Relaxed structures from a DFT study of the ligand transfer F* + Al(CH3)3 → CH3* + AlF(CH3)2, which hands CH3 to a top Ga atom (originally bonded to 5 F) on GaF3(01-12) at its fivefold site

They can include metastable forms and reference structures, such as a clean host or a free molecule. Learned potentials proposed many of the starting structures, and made any amorphous part.

A slab (1 Al, 3 C, 144 F, 48 Ga and 9 H atoms), relaxed in r2SCAN+rVV10 with the first 56 atoms held:
205
Lattice="14.2072 0 0 0.9766 14.1736 0 0 0 27.5" pbc="T T F"
F 6.819 0.623 6
F 13.922 0.623 6
F 3.511 4.167 6.001
F 10.614 4.166 6
F 7.306 7.71 6
F 14.411 7.71 6
F 3.999 11.253 6
F 11.103 11.253 6
F 2.131 0.551 7.268
F 9.235 0.551 7.268
F 4.355 1.89 7.332
F 11.459 1.89 7.331
F 5.927 4.095 7.269
F 13.031 4.095 7.268
F 1.047 5.433 7.332
F 8.151 5.433 7.331
F 2.62 7.638 7.269
F 9.723 7.638 7.268
F 4.843 8.977 7.332
F 11.947 8.977 7.331
F 6.415 11.182 7.269
F 13.519 11.181 7.269
F 1.536 12.52 7.332
F 8.639 12.52 7.331
Ga 0.254 0.226 7.605
Ga 7.357 0.226 7.605
Ga 4.05 3.77 7.606
Ga 11.153 3.77 7.605
Ga 0.742 7.313 7.606
Ga 7.846 7.313 7.605
Ga 4.538 10.857 7.605
Ga 11.642 10.857 7.605
Ga 3.792 0.278 8.02
Ga 10.896 0.278 8.02
Ga 0.484 3.821 8.02
Ga 7.588 3.821 8.02
Ga 4.28 7.365 8.02
Ga 11.384 7.365 8.02
Ga 0.973 10.908 8.02
Ga 8.076 10.908 8.02
F 7.137 2.047 8.249
F 14.241 2.047 8.249
F 2.252 3.317 8.225
F 9.355 3.317 8.225
F 3.829 5.591 8.25
F 10.933 5.591 8.249
F 6.048 6.86 8.226
F 13.151 6.86 8.225
F 7.626 9.134 8.249
F 14.729 9.134 8.25
F 2.74 10.403 8.225
F 9.844 10.403 8.225
F 4.318 12.678 8.249
F 11.421 12.678 8.249
F 6.536 13.947 8.225
F 13.639 13.947 8.225
F 4.58 3.436 9.458
F 11.675 3.443 9.463
F 1.217 7.032 9.53
F 8.377 6.991 9.46
F 5.064 10.537 9.463
F 12.159 10.54 9.468
F 1.752 14.065 9.457
F 8.855 14.08 9.467
F 3.415 0.88 9.709
F 10.515 0.881 9.709
F 7.216 4.424 9.71
F 14.295 4.431 9.696
F 3.923 7.97 9.709
F 11.041 7.975 9.713
F 7.702 11.515 9.708
F 14.803 11.491 9.715
F 1.004 2.228 10.825
F 2.466 4.411 10.831
F 6.271 7.978 10.842
F 2.949 11.514 10.847
F 5.766 0.889 10.86
F 12.865 0.89 10.852
F 8.115 2.247 10.875
F 9.568 4.431 10.863
F 4.841 5.771 10.859
F 11.915 5.787 10.868
F 8.609 9.339 10.868
F 10.048 11.529 10.858
F 5.293 12.876 10.874
F 12.393 12.88 10.875
F 13.386 7.982 10.984
F 1.503 9.312 10.961
Ga 0.462 0.461 11.202
Ga 7.569 0.472 11.217
Ga 4.271 4.011 11.204
Ga 11.374 4.015 11.211
Ga 8.067 7.56 11.21
Ga 4.747 11.093 11.215
Ga 11.851 11.101 11.222
Ga 0.718 3.999 11.429
Ga 0.98 7.539 11.372
Ga 4.022 0.472 11.476
Ga 11.124 0.477 11.477
Ga 7.822 4.022 11.478
Ga 4.534 7.551 11.473
Ga 11.622 7.566 11.485
Ga 1.203 11.097 11.482
Ga 8.308 11.109 11.477
F 2.21 0.064 11.829
F 9.316 0.065 11.837
F 3.736 2.303 11.834
F 10.834 2.306 11.836
F 6.014 3.595 11.832
F 13.119 3.586 11.826
F 7.534 5.849 11.838
F 2.759 7.065 11.806
F 9.807 7.14 11.813
F 4.237 9.38 11.84
F 11.306 9.399 11.84
F 6.501 10.691 11.826
F 13.594 10.698 11.84
F 0.902 12.938 11.82
F 8.013 12.939 11.84
F 0.425 5.789 11.865
F 0.088 1.112 12.972
F 7.199 1.112 12.989
F 3.875 4.637 12.979
F 11.019 4.648 12.988
F 7.711 8.202 12.98
F 4.389 11.746 12.98
F 11.466 11.754 12.985
F 4.56 0.145 13.238
F 11.656 0.139 13.24
F 1.267 3.543 13.165
F 8.365 3.679 13.233
F 5.133 7.19 13.204
F 12.094 7.202 13.236
F 0.759 8.038 13.184
F 1.771 10.822 13.219
F 8.838 10.775 13.238
F 2.475 1.059 14.444
F 6.276 4.582 14.424
F 1.541 5.829 14.421
F 3.069 8.135 14.353
F 13.842 11.743 14.426
F 2.064 13.088 14.423
F 9.573 1.033 14.491
F 11.947 2.443 14.452
F 4.854 2.454 14.482
F 8.663 5.984 14.478
F 10.065 8.125 14.482
F 5.388 9.552 14.457
F 12.416 9.554 14.492
F 6.754 11.691 14.462
F 9.126 13.084 14.48
Ga 0.68 0.687 14.646
F 13.39 4.516 14.577
Ga 7.766 0.704 14.678
Ga 11.547 4.231 14.681
Ga 4.479 4.252 14.657
Ga 8.269 7.789 14.672
Ga 4.952 11.336 14.671
Ga 12.058 11.35 14.668
Ga 1.012 4.156 14.952
Ga 4.782 7.791 15.039
Ga 4.272 0.684 15.093
Ga 11.382 0.681 15.095
Ga 8.066 4.23 15.085
Ga 1.308 7.728 15.053
Ga 11.875 7.767 15.091
Ga 1.443 11.339 15.067
Ga 8.552 11.315 15.096
F 13.64 7.253 15.285
F 0.893 9.588 15.332
F 6.121 0.259 15.385
F 13.252 0.269 15.365
F 0.538 2.377 15.438
F 7.597 2.381 15.429
F 2.834 3.774 15.4
F 9.907 3.76 15.377
F 4.315 5.91 15.434
F 6.631 7.32 15.351
F 8.099 9.466 15.433
F 3.318 10.88 15.373
F 10.41 10.907 15.377
F 4.784 13.018 15.431
F 11.382 5.882 15.45
F 11.89 13.023 15.454
F 3.896 1.265 16.694
F 11.097 1.284 16.706
F 7.69 4.78 16.695
F 4.52 8.319 16.687
F 11.523 8.276 16.727
F 8.199 11.878 16.707
F 1.151 11.996 16.661
F 0.675 4.621 16.751
C 1.739 7.343 16.944
H 2.414 6.48 16.964
H 0.741 7.229 17.39
H 2.252 8.158 17.447
H 3.377 4.237 18.166
Al 1.112 5.411 18.297
H 12.957 6.379 18.52
C 2.793 4.723 18.953
C 13.663 5.865 19.179
H 3.418 5.509 19.383
H 13.165 4.959 19.541
H 2.636 3.975 19.735
H 13.819 6.507 20.049

A slab (1 Al, 3 C, 144 F, 48 Ga and 9 H atoms), relaxed in r2SCAN+rVV10 with the first 56 atoms held:
205
Lattice="14.2072 0 0 0.9766 14.1736 0 0 0 27.5" pbc="T T F"
F 6.819 0.623 6
F 13.922 0.623 6
F 3.511 4.167 6.001
F 10.614 4.166 6
F 7.306 7.71 6
F 14.411 7.71 6
F 3.999 11.253 6
F 11.103 11.253 6
F 2.131 0.551 7.268
F 9.235 0.551 7.268
F 4.355 1.89 7.332
F 11.459 1.89 7.331
F 5.927 4.095 7.269
F 13.031 4.095 7.268
F 1.047 5.433 7.332
F 8.151 5.433 7.331
F 2.62 7.638 7.269
F 9.723 7.638 7.268
F 4.843 8.977 7.332
F 11.947 8.977 7.331
F 6.415 11.182 7.269
F 13.519 11.181 7.269
F 1.536 12.52 7.332
F 8.639 12.52 7.331
Ga 0.254 0.226 7.605
Ga 7.357 0.226 7.605
Ga 4.05 3.77 7.606
Ga 11.153 3.77 7.605
Ga 0.742 7.313 7.606
Ga 7.846 7.313 7.605
Ga 4.538 10.857 7.605
Ga 11.642 10.857 7.605
Ga 3.792 0.278 8.02
Ga 10.896 0.278 8.02
Ga 0.484 3.821 8.02
Ga 7.588 3.821 8.02
Ga 4.28 7.365 8.02
Ga 11.384 7.365 8.02
Ga 0.973 10.908 8.02
Ga 8.076 10.908 8.02
F 7.137 2.047 8.249
F 14.241 2.047 8.249
F 2.252 3.317 8.225
F 9.355 3.317 8.225
F 3.829 5.591 8.25
F 10.933 5.591 8.249
F 6.048 6.86 8.226
F 13.151 6.86 8.225
F 7.626 9.134 8.249
F 14.729 9.134 8.25
F 2.74 10.403 8.225
F 9.844 10.403 8.225
F 4.318 12.678 8.249
F 11.421 12.678 8.249
F 6.536 13.947 8.225
F 13.639 13.947 8.225
F 4.58 3.436 9.458
F 11.675 3.443 9.464
F 1.216 7.033 9.532
F 8.377 6.99 9.459
F 5.064 10.536 9.463
F 12.16 10.54 9.468
F 1.753 14.065 9.457
F 8.855 14.08 9.467
F 3.415 0.88 9.709
F 10.515 0.882 9.708
F 7.219 4.424 9.711
F 14.295 4.429 9.697
F 3.92 7.971 9.707
F 11.04 7.975 9.712
F 7.701 11.516 9.708
F 14.804 11.49 9.715
F 1.005 2.228 10.828
F 2.466 4.409 10.834
F 6.27 7.977 10.837
F 2.949 11.513 10.848
F 5.766 0.889 10.859
F 12.866 0.891 10.852
F 8.116 2.247 10.875
F 9.57 4.433 10.867
F 4.84 5.771 10.856
F 11.915 5.787 10.869
F 8.608 9.339 10.867
F 10.047 11.53 10.856
F 5.293 12.875 10.873
F 12.394 12.881 10.873
F 13.386 7.983 10.983
F 1.502 9.312 10.964
Ga 0.462 0.46 11.203
Ga 7.57 0.472 11.216
Ga 4.273 4.01 11.203
Ga 11.376 4.015 11.214
Ga 8.065 7.56 11.209
Ga 4.747 11.093 11.215
Ga 11.85 11.102 11.221
Ga 0.718 3.999 11.432
Ga 0.978 7.539 11.374
Ga 4.023 0.471 11.476
Ga 11.125 0.478 11.476
Ga 7.825 4.022 11.479
Ga 4.532 7.551 11.469
Ga 11.621 7.567 11.484
Ga 1.202 11.097 11.483
Ga 8.308 11.109 11.477
F 2.211 0.063 11.828
F 9.316 0.065 11.836
F 3.738 2.301 11.835
F 10.834 2.307 11.835
F 6.017 3.593 11.83
F 13.119 3.587 11.831
F 7.533 5.848 11.839
F 2.758 7.066 11.807
F 9.806 7.139 11.81
F 4.237 9.381 11.839
F 11.305 9.4 11.838
F 6.5 10.691 11.826
F 13.593 10.699 11.84
F 0.902 12.938 11.821
F 8.013 12.939 11.84
F 0.425 5.789 11.867
F 0.089 1.11 12.973
F 7.199 1.112 12.989
F 3.882 4.634 12.976
F 11.03 4.647 12.994
F 7.704 8.202 12.977
F 4.388 11.745 12.981
F 11.465 11.758 12.983
F 4.563 0.141 13.237
F 11.657 0.14 13.237
F 1.252 3.547 13.173
F 8.373 3.68 13.234
F 5.13 7.194 13.2
F 12.098 7.204 13.233
F 0.755 8.033 13.188
F 1.769 10.821 13.221
F 8.837 10.774 13.238
F 2.479 1.055 14.439
F 11.947 2.446 14.447
F 6.284 4.584 14.415
F 1.532 5.827 14.437
F 3.062 8.135 14.357
F 13.842 11.746 14.428
F 2.067 13.086 14.423
F 9.574 1.034 14.486
F 4.873 2.446 14.479
F 8.664 5.986 14.485
F 10.06 8.132 14.451
F 5.386 9.553 14.466
F 12.416 9.559 14.482
F 6.754 11.69 14.461
F 9.126 13.084 14.478
Ga 0.683 0.684 14.646
F 13.393 4.514 14.648
Ga 7.767 0.704 14.677
Ga 4.492 4.243 14.651
Ga 11.547 4.233 14.692
Ga 8.268 7.791 14.668
Ga 4.952 11.338 14.671
Ga 12.058 11.353 14.666
Ga 1.021 4.148 14.968
Ga 4.778 7.79 15.033
Ga 4.275 0.683 15.091
Ga 11.383 0.684 15.091
Ga 8.069 4.23 15.087
Ga 1.297 7.731 15.061
Ga 11.864 7.776 15.084
Ga 1.443 11.339 15.068
Ga 8.553 11.315 15.095
F 6.629 7.323 15.347
F 13.629 7.268 15.294
F 0.892 9.59 15.336
F 6.124 0.256 15.387
F 13.252 0.268 15.362
F 0.547 2.367 15.449
F 7.599 2.38 15.428
F 2.846 3.752 15.371
F 9.908 3.76 15.387
F 4.315 5.906 15.415
F 11.369 5.893 15.442
F 8.101 9.466 15.433
F 3.319 10.88 15.374
F 10.41 10.91 15.375
F 4.786 13.019 15.434
F 11.89 13.026 15.451
F 3.894 1.268 16.692
F 11.096 1.289 16.701
F 7.681 4.775 16.695
F 4.506 8.289 16.689
F 11.481 8.298 16.708
F 8.197 11.879 16.705
F 1.155 11.996 16.663
F 0.772 4.596 16.789
H 2.524 6.557 16.906
C 1.741 7.325 16.948
H 0.769 7.052 17.374
H 2.149 8.174 17.488
H 4.128 5.111 17.935
H 3.393 3.51 18.075
Al 1.571 5.278 18.249
C 3.349 4.539 18.447
H 13.501 6.049 19.135
H 3.635 4.507 19.501
C 14.411 5.624 19.566
H 14.126 4.697 20.073
H 0.551 6.313 20.339

A slab (1 Al, 3 C, 144 F, 48 Ga and 9 H atoms), relaxed in r2SCAN+rVV10 with the first 56 atoms held:
205
Lattice="14.2072 0 0 0.9766 14.1736 0 0 0 27.5" pbc="T T F"
F 6.819 0.623 6
F 13.922 0.623 6
F 3.511 4.167 6.001
F 10.614 4.166 6
F 7.306 7.71 6
F 14.411 7.71 6
F 3.999 11.253 6
F 11.103 11.253 6
F 2.131 0.551 7.268
F 9.235 0.551 7.268
F 4.355 1.89 7.332
F 11.459 1.89 7.331
F 5.927 4.095 7.269
F 13.031 4.095 7.268
F 1.047 5.433 7.332
F 8.151 5.433 7.331
F 2.62 7.638 7.269
F 9.723 7.638 7.268
F 4.843 8.977 7.332
F 11.947 8.977 7.331
F 6.415 11.182 7.269
F 13.519 11.181 7.269
F 1.536 12.52 7.332
F 8.639 12.52 7.331
Ga 0.254 0.226 7.605
Ga 7.357 0.226 7.605
Ga 4.05 3.77 7.606
Ga 11.153 3.77 7.605
Ga 0.742 7.313 7.606
Ga 7.846 7.313 7.605
Ga 4.538 10.857 7.605
Ga 11.642 10.857 7.605
Ga 3.792 0.278 8.02
Ga 10.896 0.278 8.02
Ga 0.484 3.821 8.02
Ga 7.588 3.821 8.02
Ga 4.28 7.365 8.02
Ga 11.384 7.365 8.02
Ga 0.973 10.908 8.02
Ga 8.076 10.908 8.02
F 7.137 2.047 8.249
F 14.241 2.047 8.249
F 2.252 3.317 8.225
F 9.355 3.317 8.225
F 3.829 5.591 8.25
F 10.933 5.591 8.249
F 6.048 6.86 8.226
F 13.151 6.86 8.225
F 7.626 9.134 8.249
F 14.729 9.134 8.25
F 2.74 10.403 8.225
F 9.844 10.403 8.225
F 4.318 12.678 8.249
F 11.421 12.678 8.249
F 6.536 13.947 8.225
F 13.639 13.947 8.225
F 4.578 3.434 9.458
F 11.671 3.445 9.464
F 1.223 7.037 9.531
F 8.38 6.987 9.455
F 5.066 10.531 9.463
F 12.16 10.54 9.468
F 1.751 14.07 9.46
F 8.852 14.079 9.467
F 3.417 0.876 9.711
F 10.515 0.878 9.709
F 7.214 4.425 9.709
F 14.316 4.411 9.71
F 3.901 7.994 9.693
F 11.038 7.975 9.712
F 7.699 11.514 9.708
F 14.807 11.489 9.716
F 4.835 5.774 10.829
F 6.271 7.979 10.811
F 2.954 11.505 10.85
F 5.765 0.884 10.862
F 12.865 0.889 10.854
F 1.014 2.229 10.855
F 8.111 2.247 10.878
F 2.465 4.413 10.852
F 9.562 4.432 10.859
F 11.91 5.788 10.868
F 8.607 9.338 10.869
F 10.047 11.527 10.855
F 5.295 12.869 10.881
F 12.394 12.879 10.876
F 13.386 7.991 10.978
F 1.507 9.314 10.968
Ga 0.463 0.464 11.21
Ga 7.57 0.471 11.217
Ga 4.267 4.009 11.201
Ga 11.372 4.014 11.215
Ga 8.066 7.559 11.201
Ga 4.751 11.09 11.212
Ga 11.852 11.101 11.222
Ga 0.976 7.54 11.371
Ga 4.529 7.551 11.424
Ga 4.02 0.47 11.479
Ga 11.125 0.478 11.479
Ga 0.719 3.998 11.476
Ga 7.822 4.023 11.477
Ga 11.623 7.566 11.483
Ga 1.203 11.099 11.486
Ga 8.309 11.11 11.475
F 2.213 0.051 11.828
F 9.314 0.06 11.831
F 3.74 2.3 11.839
F 10.826 2.304 11.833
F 6.014 3.602 11.828
F 13.111 3.58 11.824
F 7.528 5.853 11.835
F 2.766 7.08 11.814
F 9.802 7.142 11.81
F 11.304 9.399 11.836
F 6.502 10.685 11.826
F 13.595 10.698 11.844
F 0.904 12.936 11.821
F 8.014 12.936 11.844
F 0.414 5.801 11.856
F 4.256 9.372 11.851
F 0.089 1.097 12.98
F 7.196 1.11 12.989
F 10.991 4.641 12.984
F 3.907 4.659 12.97
F 7.679 8.201 12.973
F 4.384 11.717 12.991
F 11.459 11.751 12.984
F 4.558 0.119 13.236
F 11.652 0.14 13.239
F 1.256 3.588 13.217
F 8.347 3.688 13.241
F 5.163 7.19 13.151
F 12.111 7.206 13.228
F 0.77 8.049 13.184
F 1.78 10.844 13.225
F 8.833 10.766 13.239
F 2.481 1.042 14.443
F 4.876 2.433 14.435
F 1.569 5.876 14.372
F 10.063 8.143 14.391
F 3.108 8.173 14.434
F 6.743 11.665 14.438
F 13.835 11.749 14.433
F 9.565 1.034 14.462
F 11.936 2.445 14.474
F 13.365 4.548 14.48
F 6.267 4.581 14.463
F 8.644 5.994 14.486
F 12.413 9.56 14.485
F 2.051 13.096 14.486
F 9.121 13.078 14.493
Ga 4.472 4.223 14.648
Ga 8.286 7.796 14.648
F 5.386 9.538 14.613
Ga 0.672 0.711 14.67
Ga 7.767 0.706 14.678
Ga 11.56 4.246 14.677
Ga 4.943 11.358 14.685
Ga 12.049 11.351 14.669
Ga 4.815 7.744 14.942
Ga 4.274 0.694 15.084
Ga 11.375 0.686 15.098
Ga 0.985 4.223 15.053
Ga 8.072 4.223 15.1
Ga 1.255 7.68 15.056
Ga 11.852 7.773 15.081
Ga 1.424 11.335 15.072
Ga 8.549 11.313 15.091
F 13.611 7.271 15.315
F 0.893 9.573 15.297
F 6.126 0.252 15.377
F 13.232 0.262 15.37
F 0.531 2.373 15.439
F 7.601 2.381 15.443
F 2.868 3.779 15.393
F 9.909 3.776 15.376
F 4.323 5.943 15.382
F 11.346 5.907 15.427
F 6.622 7.336 15.355
F 8.105 9.449 15.438
F 3.322 10.88 15.401
F 10.397 10.905 15.379
F 11.873 13.02 15.446
F 4.796 13.023 15.456
F 3.938 1.282 16.69
F 11.021 1.252 16.707
F 0.684 4.731 16.701
F 7.687 4.804 16.701
F 11.401 8.322 16.677
F 8.139 11.838 16.701
F 1.147 11.91 16.699
F 4.595 8.17 16.772
H 2.504 6.577 16.897
C 1.82 7.433 16.939
H 2.222 8.417 17.199
H 0.98 7.18 17.58
H 5.424 5.49 18.014
H 3.763 4.888 18.059
Al 3.825 7.459 18.244
C 4.442 5.637 18.477
H 3.294 9.823 19.072
H 4.555 5.396 19.537
C 3.558 8.869 19.534
H 4.459 9.033 20.131
H 2.757 8.618 20.235

A slab (1 C, 143 F, 48 Ga and 3 H atoms), relaxed in r2SCAN+rVV10 with the first 56 atoms held:
195
Lattice="14.2072 0 0 0.9766 14.1736 0 0 0 27.5" pbc="T T F"
F 6.819 0.623 6
F 13.922 0.623 6
F 3.511 4.167 6.001
F 10.614 4.166 6
F 7.306 7.71 6
F 14.411 7.71 6
F 3.999 11.253 6
F 11.103 11.253 6
F 2.131 0.551 7.268
F 9.235 0.551 7.268
F 4.355 1.89 7.332
F 11.459 1.89 7.331
F 5.927 4.095 7.269
F 13.031 4.095 7.268
F 1.047 5.433 7.332
F 8.151 5.433 7.331
F 2.62 7.638 7.269
F 9.723 7.638 7.268
F 4.843 8.977 7.332
F 11.947 8.977 7.331
F 6.415 11.182 7.269
F 13.519 11.181 7.269
F 1.536 12.52 7.332
F 8.639 12.52 7.331
Ga 0.254 0.226 7.605
Ga 7.357 0.226 7.605
Ga 4.05 3.77 7.606
Ga 11.153 3.77 7.605
Ga 0.742 7.313 7.606
Ga 7.846 7.313 7.605
Ga 4.538 10.857 7.605
Ga 11.642 10.857 7.605
Ga 3.792 0.278 8.02
Ga 10.896 0.278 8.02
Ga 0.484 3.821 8.02
Ga 7.588 3.821 8.02
Ga 4.28 7.365 8.02
Ga 11.384 7.365 8.02
Ga 0.973 10.908 8.02
Ga 8.076 10.908 8.02
F 7.137 2.047 8.249
F 14.241 2.047 8.249
F 2.252 3.317 8.225
F 9.355 3.317 8.225
F 3.829 5.591 8.25
F 10.933 5.591 8.249
F 6.048 6.86 8.226
F 13.151 6.86 8.225
F 7.626 9.134 8.249
F 14.729 9.134 8.25
F 2.74 10.403 8.225
F 9.844 10.403 8.225
F 4.318 12.678 8.249
F 11.421 12.678 8.249
F 6.536 13.947 8.225
F 13.639 13.947 8.225
F 4.578 3.445 9.463
F 11.668 3.436 9.457
F 1.214 7.048 9.543
F 8.382 6.994 9.467
F 5.068 10.539 9.463
F 12.156 10.529 9.472
F 1.748 14.068 9.459
F 8.854 14.081 9.467
F 3.418 0.88 9.709
F 10.514 0.875 9.71
F 7.217 4.434 9.707
F 14.314 4.406 9.709
F 3.937 7.969 9.712
F 10.985 8.026 9.676
F 7.708 11.516 9.709
F 14.797 11.479 9.717
F 11.897 5.787 10.81
F 2.947 11.512 10.837
F 5.768 0.891 10.858
F 12.859 0.886 10.853
F 1.009 2.227 10.852
F 8.118 2.253 10.871
F 2.464 4.417 10.856
F 9.565 4.436 10.854
F 4.847 5.779 10.861
F 6.287 7.991 10.875
F 13.382 7.995 10.935
F 8.619 9.34 10.874
F 10.053 11.512 10.864
F 5.3 12.877 10.873
F 12.386 12.871 10.887
F 1.497 9.307 10.995
Ga 0.462 0.461 11.209
Ga 7.568 0.478 11.217
Ga 4.267 4.018 11.213
Ga 11.369 4.007 11.204
Ga 8.076 7.564 11.218
Ga 4.745 11.098 11.215
Ga 11.856 11.095 11.223
Ga 0.974 7.536 11.413
Ga 11.625 7.569 11.372
Ga 4.021 0.474 11.479
Ga 11.123 0.477 11.48
Ga 0.721 3.995 11.477
Ga 7.82 4.026 11.472
Ga 4.532 7.553 11.482
Ga 1.206 11.099 11.485
Ga 8.305 11.114 11.479
F 2.213 0.051 11.823
F 9.312 0.06 11.83
F 3.741 2.304 11.836
F 10.819 2.305 11.837
F 6.021 3.603 11.831
F 13.101 3.579 11.811
F 14.591 5.793 11.842
F 7.551 5.859 11.846
F 2.758 7.069 11.822
F 9.838 7.156 11.821
F 4.235 9.385 11.832
F 6.504 10.69 11.825
F 13.59 10.69 11.844
F 0.893 12.934 11.812
F 8.017 12.942 11.843
F 11.33 9.374 11.863
F 0.081 1.086 12.974
F 7.205 1.127 12.988
F 3.906 4.652 12.983
F 10.997 4.66 12.973
F 7.826 8.221 13.013
F 11.445 11.704 13.001
F 4.385 11.751 12.976
F 12.134 7.137 13.126
F 4.573 0.146 13.234
F 11.638 0.115 13.238
F 1.243 3.585 13.215
F 8.366 3.692 13.233
F 5.166 7.212 13.201
F 0.681 7.992 13.224
F 1.773 10.846 13.22
F 8.847 10.788 13.244
F 3.079 8.159 14.323
F 2.477 1.033 14.432
F 11.965 2.424 14.426
F 13.344 4.59 14.408
F 1.505 5.873 14.385
F 8.708 6.019 14.42
F 5.404 9.567 14.414
F 6.75 11.706 14.442
F 13.796 11.679 14.414
F 9.573 1.049 14.46
F 4.854 2.46 14.483
F 6.279 4.577 14.477
F 2.034 13.082 14.474
F 9.13 13.103 14.488
Ga 0.671 0.695 14.664
Ga 7.77 0.733 14.681
Ga 11.58 4.21 14.652
Ga 4.459 4.261 14.68
Ga 8.259 7.778 14.726
F 12.311 9.499 14.678
Ga 4.941 11.333 14.67
Ga 12.027 11.371 14.694
Ga 11.937 7.647 14.864
F 10.139 8.098 14.947
Ga 4.77 7.811 15.036
Ga 4.266 0.692 15.088
Ga 11.382 0.69 15.094
Ga 0.973 4.222 15.066
Ga 8.084 4.247 15.073
Ga 1.433 11.311 15.08
Ga 8.523 11.353 15.086
Ga 1.389 7.685 15.171
F 0.878 9.564 15.272
F 13.224 0.24 15.356
F 6.133 0.279 15.38
F 0.507 2.359 15.411
F 7.627 2.409 15.449
F 2.835 3.792 15.404
F 9.944 3.79 15.357
F 4.326 5.947 15.411
F 11.385 5.919 15.433
F 6.633 7.306 15.369
F 8.106 9.475 15.418
F 3.31 10.88 15.381
F 10.387 10.926 15.41
F 4.796 13.012 15.425
F 11.868 13.034 15.472
F 13.519 7.393 15.593
F 3.913 1.237 16.702
F 11.037 1.304 16.686
F 0.482 4.659 16.682
F 7.821 4.892 16.669
F 4.589 8.429 16.657
F 1.056 11.931 16.668
F 8.184 11.868 16.713
C 1.803 7.383 17.042
H 2.572 6.623 17.156
H 2.165 8.32 17.461
H 0.903 7.052 17.553

A molecule (1 Al, 2 C, 1 F and 6 H atoms), relaxed in r2SCAN+rVV10:
10
pbc="F F F"
F 1.706 -0.539 -1.394
Al 0.462 -0.146 -0.373
C -0.648 -1.618 0.223
H -0.056 -2.352 0.777
H -1.471 -1.304 0.867
H -1.075 -2.154 -0.628
C 0.29 1.732 0.074
H -0.468 1.926 0.834
H 1.238 2.14 0.432
H 0.023 2.316 -0.812
